Relaxed structures: Fm-3m CaTe(100) on P42/mnm SnO2(100)

3 cells of CaTe(100) on 4 of SnO2(100), with [001] along [001]; the film is strained by +0.8% and −0.4% in the plane and +0.2% along its normal. The learned potential PET-MAD placed the film on the substrate, for up to three pairs of terminations. DFT then relaxed up to 6 Å on each side of the interface, with the rest of the substrate held and the rest of the film rigid, and the same atoms of each slab alone.

The strained slab of Fm-3m CaTe(100) alone (18 Ca and 18 Te atoms), relaxed in r2SCAN+rVV10:
36
Lattice="-6.4097 0 0 -3.2048 -9.5039 0 0 0 30.24" pbc="T T F"
Te -8.027 -6.429 7.122
Te -4.823 -3.261 7.123
Te -1.618 -0.093 7.123
Ca -4.823 -6.431 7.29
Ca -1.617 -3.264 7.289
Ca -4.822 -0.095 7.289
Ca -8.029 -6.432 10.32
Ca -4.823 -3.264 10.32
Ca -1.618 -0.096 10.32
Te -4.824 -6.43 10.376
Te -1.619 -3.262 10.376
Te -4.824 -0.094 10.376
Te -8.032 -6.432 13.527
Ca -4.827 -6.432 13.527
Te -4.827 -3.264 13.527
Ca -1.622 -3.264 13.527
Ca -4.827 -0.096 13.527
Te -1.622 -0.096 13.527
Ca -8.032 -6.432 16.712
Te -4.827 -6.432 16.712
Ca -4.827 -3.264 16.712
Te -1.622 -3.264 16.712
Te -4.827 -0.096 16.712
Ca -1.622 -0.096 16.712
Te -8.027 -6.428 19.863
Ca -4.818 -6.428 19.915
Te -4.822 -3.26 19.863
Ca -1.613 -3.26 19.915
Ca -4.818 -0.092 19.915
Te -1.617 -0.092 19.863
Ca -8.026 -6.429 22.953
Ca -4.821 -3.261 22.953
Ca -1.616 -0.093 22.953
Te -4.822 -6.428 23.118
Te -1.617 -3.26 23.118
Te -4.822 -0.092 23.118
